Relaxed structures: Im-3m Cs(100) on Pm-3m RbCaF3(100)

1 cell of Cs(100) on 2 of RbCaF3(100), with [010] along [011]; the film is strained by +1.9% and +1.9% in the plane and −0.7% along its normal. The learned potential PET-MAD placed the film on the substrate, for up to three pairs of terminations. DFT then relaxed up to 6 Å on each side of the interface, with the rest of the substrate held and the rest of the film rigid, and the same atoms of each slab alone.

The interface (Ca10Cs4F30Rb10), relaxed in r2SCAN+rVV10:
54
Lattice="4.4376 4.4376 0 -4.4376 4.4376 0 0 0 44.8" pbc="T T F"
F -2.22 2.223 6.746
F 2.217 2.223 6.746
Rb -0.002 4.436 6.965
Rb 4.436 4.436 6.965
Ca 2.214 2.217 8.949
Ca 2.214 6.655 8.949
F -0.004 2.214 8.982
F -2.224 4.437 8.986
F 2.213 4.437 8.986
F -0.004 6.652 8.982
F -2.218 2.222 11.181
F 2.219 2.222 11.181
Rb -0.006 4.434 11.212
Rb 4.432 4.434 11.212
Ca -2.219 2.219 13.397
F 0 2.219 13.397
Ca 2.219 2.219 13.397
F -2.219 4.438 13.397
F 2.219 4.438 13.397
F 0 6.657 13.397
Rb 0 0 15.615
F -2.219 2.219 15.615
F 2.219 2.219 15.615
Rb 0 4.438 15.615
Ca -2.219 2.219 17.834
F 0 2.219 17.834
Ca 2.219 2.219 17.834
F -2.219 4.438 17.834
F 2.219 4.438 17.834
F 0 6.657 17.834
Rb 0 0 20.053
F -2.219 2.219 20.053
F 2.219 2.219 20.053
Rb 0 4.438 20.053
Ca -2.219 2.219 22.272
F 0 2.219 22.272
Ca 2.219 2.219 22.272
F -2.219 4.438 22.272
F 2.219 4.438 22.272
F 0 6.657 22.272
Rb 0 0 24.491
F -2.219 2.221 24.493
F 2.22 2.221 24.493
Rb 0.003 4.44 24.502
F 0.001 2.129 26.627
F -2.313 4.44 26.633
F 2.313 4.44 26.63
F 0.001 6.751 26.627
Ca -2.218 2.221 26.672
Ca 2.219 2.221 26.672
Cs 0 0.003 28.992
Cs -0.012 4.44 32.052
Cs 4.418 4.442 35.253
Cs -0.02 4.446 38.31

The strained slab of Im-3m Cs(100) alone (Cs4), relaxed in r2SCAN+rVV10:
4
Lattice="4.4376 4.4376 0 -4.4376 4.4376 0 0 0 22.4" pbc="T T F"
Cs -4.297 4.401 6.534
Cs 0.083 4.375 9.644
Cs 4.416 4.444 12.809
Cs -0.022 4.448 15.866

The interface (Ca10Cs4F30Rb10), relaxed in r2SCAN+rVV10:
54
Lattice="4.4376 4.4376 0 -4.4376 4.4376 0 0 0 44.8" pbc="T T F"
F -0.003 2.216 6.721
Ca 2.216 2.218 6.726
F -2.227 4.437 6.716
F 2.211 4.437 6.716
F -0.003 6.654 6.721
Ca 2.216 6.655 6.726
F -2.218 2.219 8.885
Rb -0.003 4.438 8.864
Rb 4.434 4.438 8.864
F -2.218 6.656 8.885
Ca -2.219 2.219 11.107
F 0 2.219 11.107
Ca 2.219 2.219 11.107
F -2.219 4.438 11.107
F 2.219 4.438 11.107
F 0 6.657 11.107
Rb 0 0 13.326
F -2.219 2.219 13.326
F 2.219 2.219 13.326
Rb 0 4.438 13.326
Ca -2.219 2.219 15.544
F 0 2.219 15.544
Ca 2.219 2.219 15.544
F -2.219 4.438 15.544
F 2.219 4.438 15.544
F 0 6.657 15.544
Rb 0 0 17.763
F -2.219 2.219 17.763
F 2.219 2.219 17.763
Rb 0 4.438 17.763
Ca -2.219 2.219 19.982
F 0 2.219 19.982
Ca 2.219 2.219 19.982
F -2.219 4.438 19.982
F 2.219 4.438 19.982
F 0 6.657 19.982
Rb 0.011 4.434 22.149
Rb 4.427 4.434 22.148
F 2.221 2.327 22.195
F 2.218 6.546 22.185
F -2.219 4.433 24.179
F 0.007 2.193 24.369
Ca -2.218 6.638 24.412
F -0.005 6.628 24.374
Ca 2.22 6.648 24.404
F 2.221 4.42 24.544
Rb -4.359 4.39 26.377
Rb -0.076 4.391 26.378
F -2.215 2.549 26.548
F -2.222 6.442 26.651
Cs -2.231 6.417 29.506
Cs 2.202 6.406 32.412
Cs -2.241 6.395 35.536
Cs 2.197 6.399 38.593
